Relaxed structures: amorphous Si95Al5 oxynitride with 95% N

A learned potential made each cell by melting and quenching, and DFT then relaxed it at 0 K.

A cell of the glass, with its volume free (Al2N56O3Si42), relaxed in r2SCAN+rVV10:
103
Lattice="10.3506 0 0 0 10.3506 0 0 0 10.3506" pbc="T T T"
N 2.016 4.987 0.042
N 9.809 1.254 0.077
N 4.29 6.367 0.144
N 9.108 8.365 0.057
Si 10.034 9.803 0.054
Si 7.739 4.232 0.172
N 1.603 10.169 0.326
Si 5.141 4.918 0.413
N 6.804 7.584 0.365
Si 5.174 7.685 0.783
N 2.052 2.411 0.937
N 5.567 0.556 1.364
N 0.139 5.722 1.37
Si 8.095 8.043 1.413
N 7.994 4.507 1.815
Si 1.727 5.339 1.901
N 10.166 9.687 1.994
N 5.217 4.749 2.153
Si 1.43 10.022 2.208
N 7.636 9.442 2.282
Si 9.214 5.49 2.527
N 5.509 7.872 2.514
Si 5.963 9.578 2.523
Si 2.242 2.399 2.602
Si 5.216 1.591 2.72
N 8.384 7.003 2.72
N 3.007 6.08 2.777
Si 6.687 4.287 2.888
N 2.67 9.075 2.855
N 3.878 2.6 2.968
N 1.879 4.021 3.102
N 6.546 2.607 3.159
Si 8.99 9.895 3.194
N 1.382 1.096 3.259
Si 3.869 4.377 3.365
Si 6.864 7.089 3.624
Si 2.682 7.506 3.631
N 5.085 0.115 3.701
N 9.813 4.763 3.987
O 1.085 7.348 4.021
N 7.002 5.414 4.209
Si 3.654 9.682 4.187
N 8.1 0.57 4.291
Si 7.29 2.006 4.55
Si 1.007 4.289 4.645
N 9.372 8.925 4.624
N 3.831 8.043 4.831
Si 1.328 1.095 5.034
N 6.703 8.2 4.989
N 4.256 4.265 5.196
Si 8.454 4.979 5.206
Si 0.01 7.688 5.195
Si 7.874 9.469 5.287
N 2.769 0.161 5.375
N 8.13 3.208 5.386
O 5.95 1.787 5.531
N 1.177 2.779 5.457
N 1.874 5.38 5.795
N 9.402 6.419 5.842
Si 5.193 7.999 5.918
Si 4.919 2.89 6.169
N 0.379 0.416 6.339
Si 3.656 5.537 6.336
N 5.113 6.472 6.724
N 0.986 7.953 6.651
N 5.074 9.549 6.81
N 7.806 10.168 6.828
Si 3.65 0.254 6.908
N 3.661 2.021 6.893
Si 7.757 3.243 7.039
Al 1.972 2.647 7.099
N 8.052 4.899 7.141
Si 1.329 6.319 7.196
Si 9.303 0.526 7.382
Si 1.025 9.496 7.402
N 6.005 3.423 7.494
Si 8.996 6.269 7.508
Si 6.346 10.256 7.75
N 8.747 2.081 7.892
Al 6.473 5.731 7.904
N 2.855 5.85 7.929
N 7.73 7.214 8.071
N 2.586 9.876 8.099
N 0.119 5.957 8.428
N 10.146 9.889 8.557
N 5.317 1.058 8.762
N 1.676 2.552 8.886
Si 5.713 2.703 9.078
N 6.925 9.701 9.248
Si 7.696 8.196 9.396
Si 8.814 2.332 9.586
Si 2.924 6.319 9.553
O 2.116 7.726 9.747
Si 2.794 9.237 9.698
N 6.518 5.116 9.766
N 4.393 3.54 9.934
N 9.341 3.98 9.898
Si 2.708 3.355 10.023
Si 0.192 5.169 10.007
Si 5.574 0.005 10.123
N 7.184 2.639 10.059
Si 1.128 1.511 10.18
N 4.392 9.053 10.274

A cell of the glass, with its volume free (Al2N56O3Si42), relaxed in r2SCAN+rVV10:
103
Lattice="10.4232 0 0 0 10.4232 0 0 0 10.4232" pbc="T T T"
N 1.326 2.312 0.067
Si 3.047 1.642 0.209
Si 0.411 3.844 0.168
Si 7.618 1.674 0.322
Si 7.855 4.475 0.502
N 9.19 0.918 0.566
Si 8.831 7.168 0.583
N 2.34 7.726 0.64
N 4.398 2.477 0.677
N 5.422 7.54 0.657
N 8.016 8.822 0.777
Si 1.619 9.386 0.84
N 1.196 5.214 0.891
N 2.895 0.075 1.036
N 9.423 4.121 1.099
N 6.409 4.523 1.441
Si 5.548 3.063 1.747
Si 6.433 8.463 1.746
N 6.873 1.902 1.848
Si 9.211 10.045 1.757
Al 5.617 6.063 2.007
N 9.156 6.527 2.132
N 0.318 9.316 2.063
Si 0.043 5.392 2.229
N 5.721 9.927 2.208
Si 4 10.001 2.206
Si 2.706 7.063 2.309
N 3.834 5.771 2.399
N 2.482 2.867 2.889
N 6.734 7.299 2.946
N 3.367 8.525 2.868
Si 6.772 0.658 3.005
N 1.175 6.771 3.002
Si 3.491 4.338 3.214
N 8.288 10.277 3.237
N 4.895 3.267 3.387
Si 0.462 8.229 3.514
N 3.623 0.424 3.646
N 0.001 4.274 3.566
Si 8.259 6.843 3.59
Si 3.73 2.061 3.871
Si 1.349 3.41 4.011
N 9.332 8.078 4.286
Si 3.091 9.364 4.329
N 8.215 2.783 4.366
N 2.492 4.568 4.622
N 6.257 0.898 4.716
Si 9.154 4.104 4.657
N 1.449 9.068 4.726
N 8.224 5.564 4.753
Si 8.603 9.507 4.853
O 1 2.148 5.031
Si 7.392 1.958 5.43
N 4.336 8.996 5.424
N 3.674 2.124 5.664
Si 5.684 10.047 5.808
N 7.197 9.172 5.89
N 9.678 10.38 5.958
Si 2.752 4.926 6.218
Si 0.82 9.657 6.195
Si 2.063 1.982 6.275
N 2.799 6.664 6.345
N 9.634 4.277 6.439
Si 8.353 5.443 6.491
Si 4.185 7.704 6.508
N 4.386 4.583 6.648
N 5.712 6.964 6.608
N 2.025 0.336 6.838
Si 4.548 2.962 6.794
N 7.782 1.8 7.092
N 1.849 3.53 7.11
O 8.426 6.965 7.059
Si 7.094 7.912 7.072
N 5.092 0.068 7.346
Si 9.118 0.742 7.418
N 7.066 4.661 7.376
N 0.668 8.407 7.426
Si 5.535 5.498 7.506
Si 0.188 3.502 7.666
Si 2.018 7.401 7.671
Si 3.394 10.22 7.82
N 3.439 8.46 8.029
N 5.503 2.61 8.099
Si 7.152 3.119 8.147
N 10.224 1.794 8.224
N 8.925 9.807 8.532
N 6.774 8.243 8.746
Si 5.291 1.039 8.79
N 2.126 6.319 8.918
Si 10.324 8.848 8.908
O 0.029 4.317 9.047
N 3.594 0.916 9.094
N 5.071 5.986 9.056
Si 7.549 9.53 9.519
N 6.667 0.553 9.736
Si 6.321 6.88 9.749
Al 3.733 7.189 9.678
N 7.654 3.114 9.777
N 0.857 9.973 9.817
Si 0.189 1.165 9.865
N 10.179 7.477 9.986
N 7.765 6.095 10.215
Si 1.224 6.568 10.287

A cell of the glass, with its volume free (Al2N56O3Si42), relaxed in r2SCAN+rVV10:
103
Lattice="10.2417 0 0 0 10.2417 0 0 0 10.2417" pbc="T T T"
Si 2.005 1.678 0.031
Si 8.812 7.997 0.002
N 7.358 4.428 0.086
Si 8.127 0.058 0.329
N 9.703 9.542 0.344
Si 5.799 4.911 0.392
Si 0.504 3.611 0.505
Si 7.889 2.964 0.629
N 4.652 3.628 0.714
Si 1.945 6.333 0.798
N 0.454 5.334 0.854
Si 1.16 9.426 0.881
N 5.276 0.841 0.965
N 2.039 3.106 1.056
Al 4.214 9.57 1.127
N 2.268 0.448 1.47
N 9.476 2.957 1.459
N 8.692 7.288 1.54
N 1.66 7.903 1.563
Si 3.376 3.882 1.803
N 5.795 6.186 1.793
N 3.142 5.669 1.866
N 6.982 2.594 2.04
N 7.76 10.191 2.05
Si 9.65 5.803 2.149
Si 6.388 1.041 2.258
Si 7.306 6.594 2.456
Si 4.39 6.693 2.678
N 4.451 8.537 2.723
Si 8.622 8.829 2.688
N 8.146 5.157 2.774
Si 2.458 1.419 2.964
Si 9.912 2.837 3.135
N 0.03 9.232 3.094
N 3.525 2.759 3.152
Si 7.366 3.685 3.271
Si 1.205 7.919 3.283
N 0.278 6.557 3.433
N 0.855 1.658 3.49
O 0.418 4.219 3.515
N 7.735 7.78 3.702
N 5.568 0.917 3.758
Si 4.656 9.691 4.047
Si 0.196 0.295 4.198
O 3.104 0.347 4.181
N 8.563 2.939 4.196
N 5.947 3.794 4.189
Si 4.824 2.452 4.315
N 4.292 5.973 4.291
Si 0.327 5.409 4.668
N 2.276 7.823 4.701
N 9.048 0.668 5.06
Si 5.612 5.152 5.155
Si 2.971 6.337 5.308
Si 8.03 7.2 5.327
N 6.482 6.551 5.519
N 5.374 9.104 5.508
N 1.776 5.137 5.564
N 9.165 5.771 5.633
N 0.884 9.843 5.558
Si 8.39 2.101 5.663
N 4.191 2.372 5.913
Al 2.742 1.237 6.203
N 8.189 8.708 6.232
Si 2.022 8.761 6.195
Si 5.288 7.575 6.333
Si 9.525 9.8 6.282
Si 6.716 9.867 6.406
N 7.098 1.36 6.484
N 1.426 2.391 6.804
N 5.651 4.605 6.775
N 3.752 6.82 6.804
N 9.087 3.01 7.01
Si 1.754 4.079 6.999
Si 9.131 4.77 7.111
N 3.048 9.865 7.064
Si 4.639 3.323 7.299
N 1.029 7.968 7.313
N 9.842 0.24 7.825
Si 0.093 1.976 7.839
N 3.231 4.246 7.839
N 0.45 4.981 7.845
N 6.138 7.51 7.798
Si 6.352 5.759 7.933
O 7.943 5.469 7.954
N 6.182 10.085 8.023
Si 6.773 1.437 8.236
Si 0.845 6.582 8.35
Si 3.652 5.843 8.41
N 5.543 2.549 8.582
Si 0.346 9.073 8.586
Si 3.263 9.906 8.765
Si 5.946 8.727 8.989
N 9.871 7.49 9.112
N 5.175 5.674 9.219
N 2.295 6.397 9.343
N 3.377 1.352 9.353
N 0.592 2.371 9.463
N 1.697 9.601 9.489
N 7.787 1.536 9.749
N 4.351 8.883 9.657
N 7.361 8.817 9.971
Si 4.781 2.105 10.095

A cell of the glass, with its volume free (Al3N53O3Si39), relaxed in r2SCAN+rVV10:
98
Lattice="10.275 0 0 0 10.275 0 0 0 10.275" pbc="T T T"
N 8.932 8.062 0.13
Si 10.102 9.281 0.154
N 3.739 3.167 0.25
Al 9.284 6.304 0.622
N 1.6 8.743 0.564
Si 5.245 8.135 0.776
N 2.77 5.711 0.986
N 5.749 1.385 1.337
N 5.331 6.541 1.342
Si 1.783 7.081 1.435
N 8.054 5.421 1.523
N 10.108 0.083 1.58
Si 4.829 2.894 1.588
Al 7.705 3.618 1.585
N 0.284 6.542 1.91
Si 6.621 5.863 2.133
Si 1.411 9.851 2.093
Si 3.904 6.173 2.204
N 5.049 9.033 2.192
N 5.889 4.189 2.315
Si 5.946 0.167 2.542
N 2.847 0.234 2.696
Si 8.941 0.732 2.727
N 2.939 7.54 2.661
N 8.607 2.431 2.752
N 7.569 9.94 2.858
N 4.094 2.824 3.203
Si 3.734 9.019 3.318
Si 10.025 6.355 3.531
O 1.126 8.948 3.463
N 6.774 6.839 3.577
Si 3.546 1.353 3.829
N 3.981 5.562 3.816
Si 7.548 8.399 3.821
Si 4.989 4.171 3.855
N 5.042 0.426 3.998
N 9.169 7.875 4.01
Si 9.183 3.399 4.114
N 8.892 5.114 4.089
O 9.817 0.407 4.258
N 0.575 3.224 4.39
N 1.186 6.046 4.478
Si 2.854 6.705 4.631
Si 10.256 9.017 4.59
Si 7.4 5.726 4.744
N 3.556 8.342 4.929
N 6.28 4.395 5.001
Al 0.794 1.52 5.062
N 2.617 1.363 5.221
N 6.907 9.076 5.297
Si 1.084 4.548 5.393
Si 5.902 0.231 5.464
N 8.535 2.811 5.612
N 6.039 1.847 6.135
Si 6.949 3.275 6.125
O 7.599 6.543 6.126
N 2.608 4.028 6.167
N 0.379 8.893 6.215
N 2.665 6.606 6.464
Si 2.522 2.356 6.619
Si 6.885 7.931 6.627
Si 4.036 8.648 6.626
N 4.854 10.111 6.729
N 10.253 4.625 6.788
N 0.774 1.894 6.933
Si 9.608 3.03 6.964
Si 1.589 7.835 7.049
N 5.287 7.564 7.175
Si 2.904 5.183 7.43
Si 5.087 1.33 7.494
N 7.14 3.889 7.711
Si 9.672 8.652 7.707
N 7.97 8.552 7.804
N 2.702 8.894 7.787
N 3.608 2.102 7.895
N 0.369 7.227 8.056
Si 0.206 5.499 8.271
N 9.067 2.181 8.375
Si 0.282 1.289 8.59
N 4.203 5.27 8.584
Si 5.062 6.735 8.673
N 6.216 1.316 8.795
Si 7.429 2.54 8.816
N 1.782 4.92 8.764
N 10.126 9.898 8.83
Si 7.542 4.951 9.12
N 6.711 6.533 9.224
N 9.202 5.333 9.316
Si 7.539 8.111 9.426
Si 3.063 9.09 9.46
Si 3.053 1.819 9.563
N 1.435 1.651 9.702
N 4.147 7.831 9.77
N 3.892 0.28 9.874
Si 3.091 4.732 9.901
Si 5.62 0.438 10.11
N 7.224 3.537 10.142
N 6.398 9.151 10.229

A cell of the glass, with its volume free (Al2N56O3Si42), relaxed in r2SCAN+rVV10:
103
Lattice="10.4895 0 0 0 10.4895 0 0 0 10.4895" pbc="T T T"
Si 7.971 6.327 0.024
N 2.147 0.166 0.399
Si 8.591 3.091 0.413
N 0.725 8.081 0.421
Si 6.315 1.303 0.623
N 6.894 2.878 0.602
N 6.548 5.557 0.591
N 9.797 1.886 0.795
N 3.703 6.194 0.858
Si 3.753 10.368 0.94
Al 4.41 7.87 1.047
Si 9.212 0.301 1.285
N 4.713 1.322 1.321
N 0.776 5.602 1.429
N 8.661 7.005 1.41
Al 1.335 9.462 1.509
N 2.722 3.701 1.625
Si 10.399 7.119 1.587
N 7.494 0.392 1.676
Si 6.697 4.163 1.675
Si 2.528 5.485 1.968
N 8.363 4.011 2.093
Si 4.008 2.711 2.171
N 3.421 9.157 2.203
N 5.819 7.781 2.298
N 10.261 10.045 2.433
N 5.289 3.888 2.673
Si 7.445 7.309 2.734
N 0.132 7.566 3.227
Si 4.796 8.778 3.249
Si 7.32 10.235 3.291
N 3.453 1.755 3.537
N 8.059 8.724 3.47
Si 8.769 4.595 3.583
N 2.451 6.187 3.592
N 5.654 10.207 3.591
Si 9.757 8.962 3.695
N 7.66 5.971 3.892
Si 4.841 0.986 4.202
Si 0.829 6.295 4.185
N 10.302 4.952 4.326
Si 5.21 3.935 4.374
N 8.051 0.547 4.646
N 5.903 2.316 4.716
N 4.36 8.175 4.732
N 8.539 3.44 4.908
Si 2.922 2.29 5.09
Si 7.63 2.092 5.221
N 3.6 3.825 5.158
Si 2.833 7.393 5.233
N 9.926 9.204 5.432
N 5.804 4.9 5.607
Si 7.23 5.876 5.609
N 4.226 0.87 5.831
N 1.172 6.892 5.751
Si 9.673 4.383 5.854
N 2.226 9.062 5.915
N 1.841 1.523 6.127
Si 8.903 10.417 6.069
Si 5.157 7.839 6.175
O 9.689 1.367 6.345
Si 0.649 8.429 6.397
Si 2.79 0.053 6.513
Si 5.44 2 6.463
O 8.592 5.456 6.487
N 3.941 6.585 6.457
N 6.737 7.261 6.475
Si 4.194 4.632 6.599
N 7.049 1.788 6.81
N 0.309 3.754 7.019
Si 0.487 2.014 7.07
N 4.823 3.168 7.471
N 5.216 8.715 7.689
N 8.232 10.144 7.699
N 2.884 4.94 7.822
Si 3.558 6.482 8.146
N 0.079 8.554 8.084
Si 1.264 4.668 8.189
Si 6.409 7.484 8.203
N 3.034 10.382 8.168
Si 7.496 1.235 8.342
N 0.694 1.266 8.601
N 2.732 7.78 8.81
Si 9.018 9.046 8.809
Si 3.944 9.094 8.79
N 5.175 6.374 8.888
N 0.562 6.048 9.005
N 8.612 2.277 9.104
Si 4.795 2.578 9.086
N 7.844 7.56 9.216
Si 2.183 0.813 9.316
N 6.02 1.259 9.31
Si 1.059 7.675 9.263
N 3.213 2.094 9.497
Si 9.85 1.267 9.648
N 1.251 3.815 9.747
N 4.493 3.936 10.115
N 9.33 10.144 10.129
O 9.085 4.79 10.263
N 4.573 9.293 10.348
Si 2.799 3.469 10.384
Si 0.304 5.049 10.39
Si 4.978 5.504 10.375

A cell of the glass, with its volume free (Al2N56O3Si42), relaxed in r2SCAN+rVV10:
103
Lattice="10.4486 0 0 0 10.4486 0 0 0 10.4486" pbc="T T T"
N 5.238 0.356 0.244
Si 0.907 6.39 0.165
N 1.233 9.517 0.173
N 6.364 3.784 0.391
Si 1.541 0.718 0.508
Si 2.43 8.363 0.636
N 3.954 4.163 0.726
N 9.846 7.294 0.741
N 4.141 8.315 0.685
Si 7.971 3.453 0.956
N 8.987 10.423 1.066
Si 2.329 4.312 1.205
Si 8.275 6.39 1.185
N 2.98 1.544 1.268
N 1.616 5.772 1.535
Si 9.184 8.771 1.631
Si 4.594 0.83 1.658
Si 5.251 3.745 1.757
N 0.643 1.405 1.897
N 8.256 4.897 2.007
N 7.744 7.779 2.01
N 8.023 2.181 2.149
Si 9.438 1.167 2.346
N 2.321 8.137 2.345
Si 4.119 8.388 2.384
N 5.295 2.213 2.494
Si 2.043 2.036 2.763
N 2.063 3.738 2.825
N 4.229 10.032 2.844
N 5.607 4.919 2.918
N 10.007 8.898 3.146
Si 1.721 5.433 3.221
Si 6.779 2.115 3.396
N 5.2 7.502 3.393
Si 7.262 4.88 3.492
Si 6.929 7.723 3.528
Si 1.083 8.136 3.563
N 0.498 6.394 3.943
Si 4.773 5.92 4.04
N 9.445 0.951 4.107
N 3.053 5.961 4.124
N 2.639 1.252 4.21
Si 3.306 10.041 4.292
N 7.269 3.436 4.393
N 7.433 9.112 4.39
Si 9.102 9.691 4.421
O 6.444 0.973 4.467
N 7.348 6.299 4.452
N 1.904 9.08 4.751
Si 6.215 10.011 5.202
N 0.058 3.688 5.384
Si 0.034 5.625 5.412
N 4.554 9.572 5.425
Si 9.789 2.023 5.518
N 4.771 5.494 5.751
Si 2.509 1.664 5.851
Si 3.018 5.986 5.871
O 9.648 9.387 5.889
Si 7.303 3.354 6.138
O 9.384 6.581 6.137
Si 7.77 6.191 6.2
Al 0.886 9.613 6.19
N 0.879 1.15 6.406
N 2.856 3.25 6.395
N 1.434 5.556 6.436
N 8.387 1.976 6.493
Si 1.262 3.888 6.686
N 3.691 1.022 6.942
N 7.741 4.717 6.87
N 5.988 2.55 6.98
N 6.408 10.196 6.96
N 3.502 7.05 7.137
Si 4.574 10.008 7.123
Si 5.111 6.347 7.189
Si 4.303 2.594 7.304
N 6.707 7.158 7.256
Si 7.13 1.299 7.469
N 1.385 8.983 7.794
N 0.481 3.172 8.046
Si 0.838 1.505 8.184
Si 2.731 8.062 8.29
N 4.069 9.175 8.54
Al 7.549 9.334 8.452
N 5.292 5.715 8.845
N 9.273 8.436 8.8
N 4.171 3.111 8.92
N 10.159 0.53 8.978
N 7.561 0.707 8.984
Si 6.561 6.872 9.065
Si 0.293 9.355 9.051
N 2.078 1.277 9.363
N 10.376 5.525 9.504
Si 9.281 6.882 9.458
Si 0.058 3.811 9.561
N 6.449 8.455 9.605
Si 5.096 4.29 9.762
N 2.086 7.268 9.772
Si 8.858 1.048 9.987
Si 2.968 2.571 10.013
N 7.825 6.179 9.965
Si 5.048 9.302 10.039
N 9.168 2.855 10.275
N 1.594 3.614 10.354
